Relaxed structures from a DFT study of these cases:
- an O vacancy with added H near the interface of amorphous HfO2 on amorphous SiO2
- an O vacancy near the interface of amorphous HfO2 on amorphous SiO2

They can include metastable forms and reference structures, such as a clean host or a free molecule. Learned potentials proposed many of the starting structures, and made any amorphous part.

A periodic cell (HHf40O149Si35, charge +3), relaxed in r2SCAN:
225
Lattice="11 0 0 0 11 0 0 0 24.3671" pbc="T T T"
O 7.059 3.702 0.144
Hf 8.071 7.393 0.087
Si 8.037 2.393 0.221
Hf 3.308 10.739 0.252
O 0.872 8.645 0.502
O 1.237 3.294 0.558
O 7.078 1.253 0.949
Hf 4.398 7.577 0.904
O 9.364 2.839 1.085
Hf 10.663 4.655 1.118
O 6.306 8.063 1.244
Hf 10.831 10.284 1.198
O 1.591 0.28 1.32
O 8.765 5.825 1.369
O 9.089 8.746 1.36
Hf 7.318 10.099 1.45
O 3.996 0.865 1.873
O 3.398 9.24 1.897
O 9.161 0.192 1.964
Hf 2.298 2.159 2.045
O 0.676 5.962 2.266
O 4.267 3.338 2.424
O 3.487 6.692 2.475
Hf 5.732 1.934 2.61
O 7.448 3.011 2.948
O 0.267 9.175 2.935
O 5.862 10.784 2.868
O 0.322 1.76 3.015
Hf 7.912 4.983 3.026
Hf 9.332 1.938 3.076
O 9.86 4.205 3.203
Hf 1.714 7.703 3.151
O 7.653 9.242 3.297
O 1.874 3.724 3.366
Hf 9.427 8.35 3.385
O 5.96 5.491 3.509
Hf 3.715 10.483 3.491
Hf 3.904 4.978 3.591
O 2.653 1.119 3.968
O 8.353 6.697 4.163
Hf 0.446 5.1 4.267
O 8.259 0.654 4.356
O 10.983 7.185 4.413
O 2.731 8.82 4.488
O 5.503 1.663 4.578
O 2.256 6.059 4.627
Hf 6.701 10.211 4.778
Hf 1.155 2.075 4.958
O 9.997 2.404 5.192
O 4.699 10.224 5.183
O 6.176 8.285 5.342
O 9.376 9.107 5.316
O 3.932 3.917 5.35
O 7.578 4.47 5.393
Hf 6.579 6.338 5.388
O 0.305 0.262 5.609
O 4.573 6.322 5.668
O 1.273 3.935 5.809
O 10.167 5.344 5.878
Hf 9.243 0.494 6.089
Hf 4.149 8.389 6.096
Hf 4.471 2.144 6.185
Hf 9.817 7.324 6.187
Hf 9.034 3.739 6.45
O 2.462 1.658 6.598
Hf 2.774 5.187 6.593
O 7.37 10.701 6.661
O 7.97 6.797 7.031
Hf 0.886 10.036 7.029
O 8.398 1.96 7.233
O 2.828 9.742 7.172
O 0.367 8.025 7.287
O 4.881 0.55 7.44
O 5.889 2.814 7.539
O 3.103 7.043 7.5
O 9.918 10.384 7.72
O 5.045 8.715 7.888
O 3.362 3.733 8.001
Hf 6.766 0.929 8.143
O 0.043 2.885 8.098
O 1.16 5.507 8.055
O 9.082 4.706 8.27
Hf 1.885 2.166 8.469
O 5.553 5.671 8.453
O 1.135 0.226 8.66
Hf 3.924 10.412 8.835
Hf 7.544 5.962 8.893
Hf 1.671 7.33 8.951
Hf 5.117 3.759 9.186
Hf 10.857 4.486 9.217
Hf 4.738 7.41 9.347
O 3.434 1.386 9.522
O 5.997 10.436 9.46
O 8.389 0.854 9.629
O 3.1 8.682 9.63
O 6.808 7.591 9.741
Hf 10.193 10.655 9.68
O 0.37 8.789 9.838
O 7.042 4.285 9.968
O 5.95 2.052 10.128
O 3.216 6.171 10.057
O 1.37 3.473 10.344
O 0.668 6.181 10.53
O 8.965 6.215 10.542
Hf 7.954 2.57 10.648
O 8.999 9.181 10.6
Hf 6.99 9.398 10.773
O 9.728 3.607 10.855
O 10.797 0.916 11.016
O 4.006 3.755 10.982
H 9.066 5.344 10.986
Hf 10.319 7.676 11.083
O 5.126 8.392 11.322
O 3.871 10.674 11.313
Hf 4.148 1.725 11.467
Hf 2.447 5.015 11.458
Hf 0.215 2.571 11.918
O 7.144 10.825 12.076
Si 4.158 9.377 12.199
O 2.317 1.942 12.394
O 7.853 2.274 12.548
O 10.839 7.884 12.898
O 5.37 1.571 12.998
O 0.775 4.385 12.985
O 2.942 8.709 13.033
Si 6.898 1.064 13.072
O 3.245 5.829 13.054
O 7.464 8.14 13.201
O 5.195 9.762 13.464
O 0.242 1.804 13.761
Si 1.794 1.41 13.887
Si 6.038 8.54 14.002
O 2.002 10.839 14.034
O 5.233 7.202 14.194
O 9.427 4.321 14.268
Si 4.155 5.967 14.359
O 7.397 0.579 14.523
Si 0.054 4.596 14.456
Si 0.046 7.681 14.483
Si 2.457 9.373 14.456
O 4.932 4.567 14.596
Si 8.197 7.791 14.662
O 0.253 6.155 14.842
O 2.716 2.163 14.945
O 7.799 6.287 14.959
O 9.636 8.244 15.102
O 1.211 8.578 15.062
O 7.123 8.996 15.347
Si 8.353 4.798 15.398
O 3.562 9.388 15.641
O 7.099 3.836 15.739
O 3.388 6.337 15.742
O 0.556 3.797 15.754
Si 7.591 10.707 15.814
Si 5.485 3.912 15.986
O 4.855 2.461 16.33
Si 3.302 2.01 16.446
O 9.06 10.855 16.414
O 9.227 5.038 16.712
O 6.477 0.042 16.875
O 0.181 1.428 16.877
O 3.044 0.523 16.987
Si 0.765 2.953 17.117
O 4.981 4.859 17.21
Si 4.133 6.247 17.193
Si 3.334 9.958 17.162
O 2.368 2.949 17.378
O 5.264 7.401 17.367
Si 9.926 0.658 17.56
O 2.263 9.046 17.947
O 7.527 6.476 18.074
O 4.593 9.844 18.122
Si 8.867 5.624 18.17
O 9.065 1.808 18.343
Si 6.088 10.328 18.268
O 3.06 6.505 18.361
O 0.046 3.502 18.467
Si 6.395 7.492 18.536
O 6.997 9.008 18.517
O 10.069 6.592 18.583
O 10.334 10.547 18.648
O 8.633 4.345 19.113
Si 2.538 7.887 19.068
Si 9.645 3.089 19.188
O 6.186 0.393 19.428
O 1.15 7.602 19.756
Si 10.62 7.237 19.943
O 5.846 7.103 20.002
O 3.571 8.358 20.238
Si 9.923 10.195 20.18
O 9.829 8.595 20.333
O 8.496 10.815 20.592
Si 7.087 0.575 20.735
O 9.761 2.791 20.787
O 7.247 2.16 20.886
O 10.463 6.134 21.119
Si 4.704 7.549 21.076
O 0.065 10.863 21.111
Si 8.43 2.866 21.719
O 3.972 6.262 21.716
O 6.281 10.99 21.995
O 7.928 4.346 22.122
O 5.438 8.494 22.197
O 1.103 7.49 22.549
Si 0.522 0.319 22.576
O 1.062 1.859 22.587
O 5.27 4.212 22.674
Si 10.726 6.577 22.651
O 2.656 4.1 22.78
Si 3.938 5.124 22.879
Si 6.123 9.744 22.978
O 1.815 10.271 22.964
O 8.58 2.022 23.108
Si 6.736 4.636 23.193
O 9.508 7.471 23.163
Si 2.013 2.808 23.511
Si 1.683 8.633 23.491
O 6.779 6.18 23.585
O 10.869 5.337 23.68
O 7.511 9.368 23.748
O 10.473 10.981 23.727
O 3.263 8.576 23.845
O 3.108 1.8 24.169
O 3.997 5.894 24.299
O 5.26 10.266 24.274

A periodic cell (HHf40O149Si35, charge +2, net moment 1 μB), relaxed in r2SCAN:
225
Lattice="11 0 0 0 11 0 0 0 24.3671" pbc="T T T"
O 7.051 3.685 0.144
Hf 8.072 7.376 0.119
Si 8.029 2.373 0.226
Hf 3.304 10.726 0.262
O 0.856 8.632 0.509
O 1.23 3.285 0.566
O 7.065 1.23 0.934
Hf 4.385 7.576 0.923
O 9.358 2.821 1.086
Hf 10.65 4.648 1.142
Hf 10.822 10.256 1.236
O 1.584 0.255 1.321
O 8.763 5.774 1.338
O 6.298 8.047 1.26
O 9.085 8.711 1.403
Hf 7.325 10.088 1.476
O 3.991 0.851 1.872
O 3.423 9.247 1.897
O 9.145 0.18 1.966
Hf 2.281 2.139 2.053
O 0.638 5.962 2.304
O 4.227 3.32 2.413
O 3.453 6.693 2.477
Hf 5.71 1.923 2.618
O 7.439 2.964 2.931
O 5.872 10.789 2.884
O 0.31 1.728 3.005
Hf 7.875 4.943 3
O 0.254 9.145 2.97
Hf 9.331 1.924 3.089
O 9.842 4.189 3.212
Hf 1.693 7.676 3.214
O 7.661 9.243 3.323
O 1.827 3.699 3.377
O 5.924 5.448 3.459
Hf 9.415 8.312 3.464
Hf 3.721 10.478 3.504
Hf 3.891 4.969 3.577
O 2.637 1.101 3.956
O 8.297 6.661 4.079
Hf 0.403 5.096 4.312
O 8.275 0.637 4.372
O 10.968 7.169 4.493
O 2.747 8.823 4.497
O 5.475 1.688 4.584
O 2.236 6.051 4.629
Hf 6.713 10.203 4.807
Hf 1.161 2.09 4.955
O 10.006 2.411 5.194
O 4.717 10.228 5.189
O 3.919 3.921 5.325
O 7.573 4.438 5.306
O 6.184 8.275 5.335
Hf 6.592 6.324 5.369
O 9.329 9.045 5.392
O 0.309 0.26 5.574
O 4.576 6.319 5.634
O 1.273 3.946 5.818
O 10.142 5.349 5.949
Hf 9.264 0.469 6.103
Hf 4.179 8.393 6.106
Hf 4.483 2.187 6.221
Hf 8.992 3.728 6.436
Hf 9.857 7.328 6.368
O 2.466 1.668 6.59
Hf 2.792 5.208 6.586
O 7.386 10.688 6.684
O 7.92 6.721 6.981
Hf 0.966 10.1 7.02
O 8.42 1.933 7.221
O 0.551 8.104 7.213
O 2.9 9.789 7.163
O 4.911 0.588 7.444
O 5.945 2.855 7.536
O 3.164 7.053 7.505
O 9.973 10.373 7.714
O 5.092 8.742 7.88
O 3.418 3.734 7.961
O 1.22 5.51 8.036
O 0.061 2.93 8.1
Hf 6.791 0.951 8.153
O 8.997 4.556 8.302
O 5.618 5.704 8.445
Hf 1.893 2.221 8.469
O 1.169 0.276 8.661
Hf 3.951 10.437 8.841
Hf 7.643 6 8.921
Hf 1.682 7.356 8.924
Hf 5.166 3.816 9.184
Hf 10.828 4.561 9.193
Hf 4.78 7.424 9.325
O 3.447 1.409 9.514
O 6.016 10.465 9.469
O 8.418 0.88 9.635
O 3.13 8.7 9.614
O 6.841 7.626 9.748
Hf 10.24 10.663 9.678
O 0.413 8.832 9.825
O 7.033 4.343 10.036
O 3.266 6.186 10.043
O 5.976 2.078 10.104
O 1.386 3.516 10.32
O 0.727 6.184 10.524
Hf 7.981 2.614 10.63
O 9.023 9.218 10.596
O 8.926 6.139 10.696
O 9.767 3.589 10.845
Hf 7.018 9.418 10.768
O 10.865 0.904 11.023
O 4.027 3.777 10.959
Hf 10.297 7.647 10.969
H 8.941 5.329 11.234
O 5.145 8.414 11.322
O 3.885 10.701 11.296
Hf 4.178 1.758 11.436
Hf 2.457 5.046 11.423
Hf 0.249 2.585 11.883
O 7.16 10.809 12.116
Si 4.16 9.398 12.172
O 2.355 1.978 12.381
O 7.881 2.275 12.526
O 10.795 7.808 12.813
O 5.394 1.597 12.98
O 0.772 4.391 12.982
O 2.935 8.722 12.989
Si 6.917 1.081 13.065
O 3.236 5.838 13.052
O 7.43 8.134 13.173
O 5.167 9.78 13.468
O 0.266 1.819 13.739
Si 1.817 1.437 13.86
Si 6.015 8.552 13.978
O 2.044 10.868 14.012
O 5.215 7.216 14.206
O 9.415 4.332 14.265
Si 0.048 4.603 14.442
Si 4.141 5.974 14.354
Si 0.024 7.671 14.397
Si 2.446 9.382 14.409
O 7.394 0.628 14.541
O 4.927 4.577 14.598
Si 8.182 7.801 14.621
O 0.239 6.163 14.836
O 2.719 2.19 14.939
O 7.789 6.302 14.957
O 9.626 8.259 15.027
O 1.173 8.598 14.966
O 7.12 9.016 15.317
Si 8.346 4.815 15.393
O 3.52 9.363 15.626
O 7.092 3.853 15.745
O 3.374 6.333 15.742
O 0.54 3.805 15.752
Si 7.589 10.714 15.803
Si 5.477 3.919 15.984
O 4.85 2.465 16.335
Si 3.296 2.014 16.436
O 9.059 10.84 16.413
O 9.22 5.053 16.709
O 6.488 0.042 16.883
O 0.17 1.425 16.869
O 3.037 0.519 16.962
Si 0.752 2.952 17.106
Si 3.313 9.951 17.138
O 4.966 4.856 17.214
Si 4.12 6.246 17.19
O 2.354 2.942 17.375
O 5.258 7.394 17.367
Si 9.92 0.65 17.555
O 2.249 9.051 17.95
O 7.521 6.475 18.085
O 4.583 9.836 18.085
Si 8.861 5.622 18.172
O 9.052 1.799 18.334
Si 6.074 10.321 18.263
O 3.049 6.509 18.359
O 0.032 3.493 18.461
Si 6.381 7.485 18.541
O 6.979 9.001 18.526
O 10.064 6.581 18.599
O 10.339 10.552 18.654
O 8.619 4.335 19.103
Si 2.53 7.89 19.069
Si 9.631 3.08 19.181
O 6.149 0.374 19.439
O 1.144 7.599 19.761
O 5.83 7.088 20.003
Si 10.616 7.231 19.958
O 3.569 8.357 20.237
Si 9.915 10.193 20.183
O 9.825 8.593 20.334
O 8.479 10.805 20.567
Si 7.069 0.56 20.733
O 9.743 2.782 20.78
O 7.234 2.146 20.883
O 10.457 6.129 21.133
Si 4.694 7.541 21.082
O 0.038 10.863 21.134
Si 8.415 2.854 21.72
O 3.957 6.257 21.722
O 6.287 10.972 22.004
O 7.911 4.334 22.118
O 5.438 8.484 22.195
Si 0.504 0.307 22.603
O 1.042 1.849 22.602
O 1.091 7.489 22.553
O 5.261 4.211 22.679
Si 10.719 6.568 22.671
O 2.649 4.088 22.786
Si 3.927 5.119 22.89
Si 6.126 9.727 22.991
O 1.801 10.26 22.968
O 8.572 2.012 23.106
Si 6.729 4.63 23.201
O 9.496 7.458 23.176
Si 2.001 2.797 23.522
Si 1.67 8.627 23.504
O 6.776 6.172 23.594
O 10.879 5.332 23.697
O 7.511 9.352 23.765
O 10.463 10.961 23.757
O 3.25 8.563 23.851
O 3.098 1.785 24.166
O 3.986 5.89 24.307
O 5.25 10.248 24.271

A periodic cell (HHf40O149Si35, charge +1), relaxed in r2SCAN:
225
Lattice="11 0 0 0 11 0 0 0 24.3671" pbc="T T T"
O 7.047 3.671 0.141
Si 8.028 2.361 0.236
Hf 8.073 7.364 0.159
Hf 3.312 10.729 0.261
O 0.848 8.632 0.527
O 1.228 3.279 0.572
O 7.061 1.22 0.935
Hf 4.376 7.579 0.931
O 9.355 2.81 1.095
Hf 10.645 4.637 1.171
O 1.59 0.245 1.315
O 6.292 8.041 1.265
Hf 10.823 10.253 1.276
O 8.759 5.755 1.361
O 9.083 8.695 1.437
Hf 7.332 10.084 1.499
O 3.993 0.857 1.871
O 3.455 9.262 1.883
O 9.132 0.169 1.974
Hf 2.269 2.128 2.067
O 0.634 5.945 2.325
O 4.209 3.325 2.429
O 3.442 6.699 2.48
Hf 5.699 1.926 2.638
O 7.434 2.95 2.936
O 5.875 10.792 2.895
O 0.295 1.675 2.994
Hf 7.874 4.928 3.042
O 0.247 9.13 3
Hf 9.327 1.913 3.11
O 9.843 4.173 3.232
Hf 1.671 7.649 3.251
O 7.654 9.231 3.343
O 1.772 3.66 3.391
O 5.928 5.434 3.47
Hf 9.409 8.297 3.528
Hf 3.728 10.473 3.506
Hf 3.916 4.987 3.593
O 2.622 1.079 3.946
O 8.28 6.651 4.098
O 8.274 0.619 4.376
Hf 0.39 5.077 4.355
O 10.961 7.142 4.524
O 2.763 8.815 4.486
O 5.453 1.698 4.596
O 2.231 6.038 4.631
Hf 6.711 10.189 4.83
Hf 1.163 2.079 4.963
O 10.02 2.398 5.194
O 4.72 10.224 5.192
O 3.918 3.918 5.312
O 7.609 4.426 5.308
Hf 6.61 6.309 5.424
O 6.189 8.258 5.351
O 9.323 9.027 5.437
O 0.318 0.234 5.572
O 4.574 6.315 5.603
O 1.29 3.941 5.826
O 10.158 5.338 6.04
Hf 9.272 0.411 6.101
Hf 4.183 8.393 6.106
Hf 4.489 2.212 6.258
Hf 9.007 3.693 6.481
Hf 9.878 7.31 6.488
O 2.468 1.674 6.587
Hf 2.81 5.21 6.59
O 7.382 10.666 6.697
O 7.934 6.708 7
Hf 0.982 10.117 7.047
O 8.436 1.883 7.194
O 0.636 8.115 7.173
O 2.919 9.816 7.17
O 4.933 0.605 7.45
O 5.987 2.882 7.533
O 3.2 7.059 7.5
O 9.975 10.337 7.718
O 3.46 3.718 7.93
O 5.111 8.768 7.865
O 1.294 5.487 8.042
O 0.048 2.993 8.05
Hf 6.81 0.971 8.166
O 8.885 4.396 8.388
O 5.672 5.723 8.372
Hf 1.871 2.266 8.464
O 1.124 0.345 8.651
Hf 3.978 10.438 8.844
Hf 1.683 7.358 8.902
Hf 7.734 6.025 8.973
Hf 5.193 3.876 9.172
Hf 10.796 4.635 9.179
Hf 4.804 7.416 9.286
O 3.429 1.4 9.492
O 6.044 10.481 9.48
O 8.45 0.947 9.634
O 3.151 8.695 9.604
O 6.836 7.645 9.732
Hf 10.245 10.694 9.682
O 0.436 8.87 9.78
O 3.328 6.163 10.019
O 6 2.11 10.056
O 6.971 4.44 10.146
O 1.402 3.533 10.29
O 0.792 6.187 10.537
Hf 8.014 2.718 10.586
O 9.031 9.246 10.574
O 9.826 3.584 10.824
O 8.837 6.158 10.839
Hf 10.277 7.628 10.835
Hf 7.031 9.41 10.766
O 4.04 3.776 10.931
O 10.92 0.877 11.055
O 5.156 8.41 11.324
O 3.902 10.706 11.267
Hf 4.205 1.772 11.388
Hf 2.465 5.057 11.392
H 8.482 5.655 11.583
Hf 0.278 2.59 11.855
Si 4.158 9.401 12.141
O 7.191 10.78 12.14
O 2.394 1.995 12.364
O 7.915 2.276 12.466
O 10.73 7.718 12.732
O 5.428 1.607 12.934
O 2.927 8.726 12.95
Si 6.952 1.094 13.026
O 0.786 4.383 12.984
O 3.24 5.837 13.043
O 7.403 8.112 13.133
O 5.144 9.788 13.461
O 0.295 1.827 13.726
Si 1.847 1.455 13.835
Si 6 8.554 13.943
O 2.092 10.889 14
O 5.205 7.222 14.212
O 9.413 4.33 14.265
Si 4.137 5.973 14.344
Si 0.002 7.651 14.304
Si 0.052 4.603 14.428
Si 2.433 9.382 14.366
O 7.417 0.677 14.527
O 4.934 4.582 14.6
Si 8.176 7.804 14.572
O 0.233 6.165 14.823
O 2.733 2.212 14.928
O 7.787 6.307 14.936
O 1.136 8.608 14.865
O 9.62 8.265 14.964
O 7.124 9.033 15.266
Si 8.349 4.826 15.388
O 3.475 9.33 15.615
O 3.369 6.323 15.738
O 0.533 3.812 15.753
O 7.096 3.866 15.755
Si 7.589 10.725 15.765
Si 5.479 3.923 15.985
O 4.852 2.47 16.342
Si 3.295 2.015 16.424
O 9.048 10.831 16.412
O 9.221 5.075 16.704
O 6.478 0.033 16.845
O 3.036 0.514 16.933
O 0.159 1.422 16.86
Si 0.745 2.947 17.096
Si 3.297 9.943 17.117
O 4.963 4.857 17.218
Si 4.118 6.247 17.182
O 2.347 2.928 17.373
O 5.259 7.392 17.358
Si 9.912 0.643 17.547
O 2.239 9.059 17.959
O 7.525 6.482 18.092
O 4.576 9.835 18.056
Si 8.862 5.625 18.172
Si 6.067 10.323 18.232
O 9.042 1.792 18.326
O 3.05 6.517 18.354
O 0.024 3.481 18.457
Si 6.377 7.487 18.535
O 6.97 9.005 18.512
O 10.068 6.57 18.618
O 10.347 10.556 18.654
O 8.61 4.329 19.089
Si 2.53 7.894 19.072
Si 9.62 3.072 19.174
O 6.151 0.379 19.406
O 1.151 7.585 19.772
O 5.825 7.089 19.998
Si 10.62 7.224 19.975
O 3.572 8.359 20.237
Si 9.918 10.194 20.182
O 9.834 8.593 20.334
O 8.474 10.798 20.543
Si 7.062 0.545 20.713
O 9.726 2.774 20.773
O 7.222 2.129 20.887
Si 4.693 7.535 21.085
O 10.454 6.129 21.154
O 0.021 10.868 21.151
Si 8.403 2.841 21.723
O 3.95 6.247 21.712
O 6.284 10.932 21.972
O 7.898 4.322 22.112
O 5.44 8.461 22.206
Si 0.49 0.302 22.626
O 1.025 1.846 22.615
O 1.077 7.492 22.57
O 5.256 4.212 22.683
Si 10.709 6.566 22.697
O 2.641 4.084 22.786
Si 3.919 5.117 22.892
Si 6.134 9.71 22.993
O 1.79 10.256 22.973
O 8.571 2.005 23.109
Si 6.726 4.624 23.208
O 9.482 7.453 23.194
Si 1.995 2.793 23.529
Si 1.659 8.629 23.521
O 6.784 6.163 23.607
O 10.872 5.329 23.719
O 7.513 9.343 23.776
O 10.458 10.949 23.784
O 3.242 8.561 23.852
O 3.101 1.781 24.153
O 3.976 5.894 24.302
O 5.248 10.252 24.25

A periodic cell (HHf40O149Si35, charge +3), relaxed in r2SCAN:
225
Lattice="11 0 0 0 11 0 0 0 24.3671" pbc="T T T"
Hf 8.067 7.374 0.083
Si 8.033 2.368 0.222
O 7.051 3.679 0.15
Hf 3.293 10.722 0.265
O 0.848 8.631 0.499
O 1.236 3.283 0.581
O 7.069 1.225 0.942
Hf 4.378 7.564 0.924
O 9.356 2.822 1.095
Hf 10.661 4.648 1.142
Hf 10.822 10.248 1.231
O 8.766 5.774 1.331
O 6.291 8.029 1.253
O 1.587 0.245 1.356
O 9.077 8.701 1.387
Hf 7.314 10.072 1.468
O 3.975 0.841 1.89
O 3.386 9.214 1.927
O 9.146 0.165 1.97
Hf 2.273 2.139 2.068
O 0.62 5.966 2.336
O 4.227 3.31 2.44
O 3.459 6.659 2.491
Hf 5.714 1.905 2.592
O 7.437 2.959 2.95
O 5.854 10.754 2.872
O 0.314 1.718 3.027
Hf 7.886 4.934 2.968
O 0.248 9.108 2.963
Hf 9.321 1.907 3.093
O 9.831 4.185 3.233
Hf 1.715 7.668 3.209
O 7.65 9.214 3.316
O 1.814 3.703 3.398
Hf 9.398 8.287 3.419
O 5.936 5.421 3.498
Hf 3.713 10.464 3.509
Hf 3.883 4.949 3.614
O 2.678 1.123 4.024
O 8.301 6.631 4.079
Hf 0.373 5.082 4.338
O 8.262 0.611 4.355
O 10.947 7.158 4.521
O 2.743 8.802 4.53
O 5.504 1.641 4.554
O 2.209 6.044 4.646
Hf 6.705 10.181 4.803
Hf 1.141 2.079 4.973
O 9.994 2.382 5.206
O 4.706 10.219 5.202
O 3.872 3.885 5.37
O 7.582 4.438 5.416
Hf 6.585 6.282 5.353
O 6.181 8.247 5.353
O 9.338 9.065 5.356
O 0.318 0.23 5.582
O 4.56 6.294 5.625
O 1.238 3.942 5.84
Hf 9.252 0.403 6.078
Hf 4.427 2.08 6.131
O 10.142 5.349 6.066
Hf 4.192 8.378 6.129
Hf 9.917 7.376 6.312
Hf 9.012 3.681 6.503
O 2.405 1.659 6.649
Hf 2.743 5.218 6.59
O 7.376 10.647 6.679
O 8 6.778 6.993
Hf 0.985 10.131 7.065
O 8.382 1.876 7.161
O 2.908 9.757 7.229
O 0.501 8.126 7.309
O 4.91 0.55 7.436
O 5.823 2.85 7.437
O 3.168 7.05 7.508
O 9.991 10.381 7.739
O 5.136 8.711 7.915
O 3.3 3.79 8.023
Hf 6.779 0.991 8.132
O -0.001 3.012 8.11
O 1.174 5.579 8.085
O 5.658 5.649 8.421
Hf 1.825 2.255 8.52
O 8.688 4.221 8.504
O 1.17 0.303 8.71
Hf 7.691 6.022 8.82
Hf 3.993 10.452 8.874
Hf 1.759 7.375 8.977
Hf 5.035 3.822 9.072
Hf 10.781 4.638 9.265
Hf 4.837 7.41 9.368
O 3.516 1.496 9.486
O 9.574 6.463 9.479
O 6.056 10.507 9.49
O 8.471 0.933 9.603
O 3.204 8.69 9.661
Hf 10.239 10.727 9.697
O 6.146 2.259 9.924
O 6.91 7.53 9.858
O 0.485 8.868 9.905
O 3.344 6.156 10.022
O 1.37 3.577 10.327
Hf 8.118 2.726 10.511
O 7.027 4.646 10.475
O 0.862 6.249 10.629
O 9.051 9.241 10.568
Hf 7.053 9.418 10.774
O 9.824 3.758 10.928
Hf 10.33 7.666 10.916
O 10.868 1.036 10.979
O 4.072 3.797 10.95
O 3.9 10.734 11.242
H 6.704 4.977 11.321
O 5.183 8.443 11.307
Hf 4.16 1.804 11.438
Hf 2.484 5.076 11.456
Hf 0.24 2.67 11.943
Si 4.164 9.425 12.128
O 7.236 10.773 12.128
O 2.378 2.041 12.371
O 8.019 2.239 12.381
O 5.511 1.657 12.849
O 10.457 7.589 12.855
O 2.926 8.726 12.897
Si 7.021 1.107 12.992
O 0.859 4.415 13.049
O 3.31 5.864 13.05
O 7.416 8.149 13.159
O 5.147 9.822 13.434
O 0.298 1.807 13.75
Si 1.859 1.469 13.856
O 2.176 10.914 13.925
Si 6.014 8.611 13.972
O 5.217 7.275 14.222
O 9.483 4.361 14.282
Si 2.421 9.39 14.313
Si 4.189 5.998 14.374
Si 10.934 7.645 14.393
O 7.421 0.701 14.508
Si 0.112 4.64 14.504
O 5.003 4.612 14.594
Si 8.167 7.801 14.61
O 1.052 8.708 14.739
O 2.753 2.242 14.922
O 0.331 6.195 14.908
O 7.776 6.29 14.914
O 9.588 8.229 15.133
O 7.116 9.072 15.282
Si 8.381 4.831 15.389
O 3.438 9.286 15.567
O 7.144 3.847 15.745
O 0.585 3.809 15.795
O 3.402 6.311 15.757
Si 7.627 10.775 15.769
Si 5.527 3.92 15.982
O 4.894 2.459 16.297
Si 3.339 2.012 16.414
O 9.107 10.88 16.359
O 9.253 5.096 16.698
O 6.561 0.099 16.884
O 3.065 0.495 16.861
O 0.222 1.416 16.887
Si 0.805 2.938 17.139
Si 3.311 9.925 17.069
O 4.994 4.832 17.221
Si 4.148 6.223 17.207
O 2.411 2.912 17.391
O 5.29 7.364 17.375
Si 9.947 0.653 17.543
O 2.269 9.052 17.936
O 4.625 9.815 17.951
O 7.563 6.486 18.105
Si 8.904 5.638 18.173
Si 6.093 10.325 18.221
O 9.083 1.808 18.318
O 3.07 6.504 18.366
O 0.083 3.476 18.492
Si 6.414 7.489 18.544
O 6.999 9.009 18.496
O 10.117 6.586 18.595
O 10.325 10.54 18.643
O 8.666 4.342 19.092
Si 2.556 7.897 19.061
Si 9.662 3.076 19.182
O 6.103 0.336 19.44
O 1.178 7.622 19.778
O 5.869 7.104 20.015
Si 10.65 7.236 19.958
O 3.609 8.371 20.215
Si 9.902 10.187 20.173
O 9.842 8.587 20.34
O 8.454 10.78 20.549
Si 7.045 0.538 20.718
O 9.74 2.764 20.78
O 7.226 2.123 20.868
O 10.488 6.124 21.128
Si 4.713 7.543 21.075
O 0.012 10.873 21.135
Si 8.405 2.83 21.706
O 3.967 6.255 21.707
O 6.273 10.97 22.009
O 7.902 4.309 22.111
O 5.429 8.476 22.217
Si 0.495 0.314 22.598
O 1.039 1.853 22.608
O 1.112 7.479 22.556
O 5.253 4.199 22.686
Si 10.739 6.561 22.665
O 2.646 4.088 22.793
Si 3.925 5.12 22.878
Si 6.112 9.728 22.995
O 1.795 10.265 22.968
O 8.565 1.999 23.104
Si 6.725 4.612 23.194
O 9.51 7.447 23.168
Si 2.002 2.796 23.526
Si 1.671 8.63 23.498
O 6.78 6.156 23.583
O 10.895 5.332 23.707
O 7.502 9.349 23.764
O 10.468 10.972 23.768
O 3.248 8.579 23.865
O 3.09 1.777 24.182
O 3.981 5.897 24.295
O 5.248 10.249 24.291
